Relaxed structures: KBa2O6I

A uniaxial stress strained KBa2O6I along [11-20]. Positive strain is tensile. Indices refer to the conventional cell of the ordered crystal (R-3). The atoms and the rest of the lattice relaxed, so that the only stress is the imposed one.

KBa2O6I (R-3), -0.8% uniaxial strain along [11-20], relaxed in HSE06 (VASP) (doubtful: the cells may differ in a second way, such as a distortion that only some of them made, so their differences needn't come from the stated change):
{"group": "P-1", "cell": {"a": 6.006, "b": 6.054, "c": 6.113, "alpha": 61.91, "beta": 61.83, "gamma": 61.66}, "sites": [["Ba", "2i", 0.2488, 0.2524, 0.2595], ["I", "1h", 0.5, 0.5, 0.5], ["K", "1a", 0, 0, 0], ["O", "2i", 0.2273, 0.3496, 0.6783], ["O", "2i", 0.2776, 0.7771, 0.6423], ["O", "2i", 0.3721, 0.6934, 0.2141]]}

KBa2O6I (R-3), -0.8% uniaxial strain along [11-20], relaxed in PBEsol (VASP) (doubtful: the cells may differ in a second way, such as a distortion that only some of them made, so their differences needn't come from the stated change):
{"group": "P-1", "cell": {"a": 5.967, "b": 6.016, "c": 6.067, "alpha": 62.14, "beta": 62.09, "gamma": 61.85}, "sites": [["Ba", "2i", 0.2492, 0.2523, 0.2582], ["I", "1h", 0.5, 0.5, 0.5], ["K", "1a", 0, 0, 0], ["O", "2i", 0.2219, 0.3475, 0.6837], ["O", "2i", 0.2767, 0.7824, 0.6447], ["O", "2i", 0.367, 0.6962, 0.2104]]}

KBa2O6I (R-3), -0.8% uniaxial strain along [11-20], relaxed in r2SCAN (VASP) (doubtful: the cells may differ in a second way, such as a distortion that only some of them made, so their differences needn't come from the stated change):
{"group": "P-1", "cell": {"a": 6.023, "b": 6.045, "c": 6.098, "alpha": 61.65, "beta": 61.74, "gamma": 61.38}, "sites": [["Ba", "2i", 0.2495, 0.2508, 0.256], ["I", "1h", 0.5, 0.5, 0.5], ["K", "1a", 0, 0, 0], ["O", "2i", 0.2312, 0.3417, 0.6846], ["O", "2i", 0.2771, 0.7729, 0.6528], ["O", "2i", 0.36, 0.7015, 0.2183]]}

KBa2O6I (R-3), +0.8% uniaxial strain along [11-20], relaxed in HSE06 (VASP) (doubtful: the cells may differ in a second way, such as a distortion that only some of them made, so their differences needn't come from the stated change):
{"group": "P-1", "cell": {"a": 6.002, "b": 6.046, "c": 6.168, "alpha": 61.89, "beta": 61.55, "gamma": 61.11}, "sites": [["Ba", "2i", 0.2477, 0.2498, 0.2618], ["I", "1h", 0.5, 0.5, 0.5], ["K", "1a", 0, 0, 0], ["O", "2i", 0.2335, 0.3425, 0.6693], ["O", "2i", 0.2638, 0.7756, 0.6452], ["O", "2i", 0.3759, 0.6935, 0.2137]]}

KBa2O6I (R-3), +0.8% uniaxial strain along [11-20], relaxed in PBEsol (VASP) (doubtful: the cells may differ in a second way, such as a distortion that only some of them made, so their differences needn't come from the stated change):
{"group": "P-1", "cell": {"a": 5.961, "b": 6.006, "c": 6.131, "alpha": 62.08, "beta": 61.81, "gamma": 61.31}, "sites": [["Ba", "2i", 0.2483, 0.2494, 0.2607], ["I", "1h", 0.5, 0.5, 0.5], ["K", "1a", 0, 0, 0], ["O", "2i", 0.2276, 0.341, 0.673], ["O", "2i", 0.263, 0.7804, 0.6483], ["O", "2i", 0.3711, 0.6982, 0.2099]]}

KBa2O6I (R-3), +0.8% uniaxial strain along [11-20], relaxed in r2SCAN (VASP) (doubtful: the cells may differ in a second way, such as a distortion that only some of them made, so their differences needn't come from the stated change):
{"group": "P-1", "cell": {"a": 6.007, "b": 6.052, "c": 6.093, "alpha": 62.03, "beta": 61.8, "gamma": 61.51}, "sites": [["Ba", "2i", 0.2497, 0.2511, 0.256], ["I", "1h", 0.5, 0.5, 0.5], ["K", "1a", 0, 0, 0], ["O", "2i", 0.2296, 0.3433, 0.6884], ["O", "2i", 0.2786, 0.7758, 0.6493], ["O", "2i", 0.3591, 0.6961, 0.2197]]}

KBa2O6I (R-3), +1.6% uniaxial strain along [11-20], relaxed in HSE06 (VASP) (doubtful: the cells may differ in a second way, such as a distortion that only some of them made, so their differences needn't come from the stated change):
{"group": "P-1", "cell": {"a": 5.983, "b": 6.048, "c": 6.18, "alpha": 62.35, "beta": 61.6, "gamma": 61.28}, "sites": [["Ba", "2i", 0.2481, 0.2494, 0.2629], ["I", "1h", 0.5, 0.5, 0.5], ["K", "1a", 0, 0, 0], ["O", "2i", 0.2316, 0.3444, 0.6694], ["O", "2i", 0.2642, 0.7775, 0.6429], ["O", "2i", 0.3769, 0.6897, 0.2147]]}

KBa2O6I (R-3), +1.6% uniaxial strain along [11-20], relaxed in PBEsol (VASP) (doubtful: the cells may differ in a second way, such as a distortion that only some of them made, so their differences needn't come from the stated change):
{"group": "P-1", "cell": {"a": 5.941, "b": 6.011, "c": 6.136, "alpha": 62.56, "beta": 61.9, "gamma": 61.49}, "sites": [["Ba", "2i", 0.2487, 0.2494, 0.2616], ["I", "1h", 0.5, 0.5, 0.5], ["K", "1a", 0, 0, 0], ["O", "2i", 0.2257, 0.3426, 0.6741], ["O", "2i", 0.2633, 0.7827, 0.6455], ["O", "2i", 0.3717, 0.6931, 0.2109]]}

KBa2O6I (R-3), +1.6% uniaxial strain along [11-20], relaxed in r2SCAN (VASP) (doubtful: the cells may differ in a second way, such as a distortion that only some of them made, so their differences needn't come from the stated change):
{"group": "P-1", "cell": {"a": 5.986, "b": 6.057, "c": 6.11, "alpha": 62.45, "beta": 61.84, "gamma": 61.53}, "sites": [["Ba", "2i", 0.2494, 0.2505, 0.2576], ["I", "1h", 0.5, 0.5, 0.5], ["K", "1a", 0, 0, 0], ["O", "2i", 0.2302, 0.3422, 0.6862], ["O", "2i", 0.2739, 0.7772, 0.6475], ["O", "2i", 0.3609, 0.6911, 0.22]]}

KBa2O6I (R-3), +1.6% uniaxial strain along [11-20], other dimensions held, relaxed in HSE06 (VASP):
{"group": "P-1", "cell": {"a": 6.047, "b": 6.073, "c": 6.073, "alpha": 62.83, "beta": 62.15, "gamma": 62.15}, "sites": [["Ba", "2i", 0.2532, 0.2548, 0.2569], ["I", "1h", 0.5, 0.5, 0.5], ["K", "1a", 0, 0, 0], ["O", "2i", 0.22, 0.3621, 0.6923], ["O", "2i", 0.2976, 0.7842, 0.6331], ["O", "2i", 0.3672, 0.6859, 0.2184]]}

KBa2O6I (R-3), +1.6% uniaxial strain along [11-20], other dimensions held, relaxed in PBEsol (VASP):
{"group": "P-1", "cell": {"a": 6.007, "b": 6.033, "c": 6.033, "alpha": 63.04, "beta": 62.36, "gamma": 62.36}, "sites": [["Ba", "2i", 0.253, 0.2541, 0.2561], ["I", "1h", 0.5, 0.5, 0.5], ["K", "1a", 0, 0, 0], ["O", "2i", 0.2152, 0.359, 0.6962], ["O", "2i", 0.2954, 0.7886, 0.6367], ["O", "2i", 0.3629, 0.6896, 0.2143]]}

KBa2O6I (R-3), +1.6% uniaxial strain along [11-20], other dimensions held, relaxed in r2SCAN (VASP):
{"group": "P-1", "cell": {"a": 6.045, "b": 6.071, "c": 6.071, "alpha": 62.6, "beta": 61.93, "gamma": 61.93}, "sites": [["Ba", "2i", 0.2522, 0.2527, 0.2543], ["I", "1h", 0.5, 0.5, 0.5], ["K", "1a", 0, 0, 0], ["O", "2i", 0.2232, 0.3534, 0.7002], ["O", "2i", 0.2953, 0.7806, 0.6426], ["O", "2i", 0.355, 0.6919, 0.2237]]}
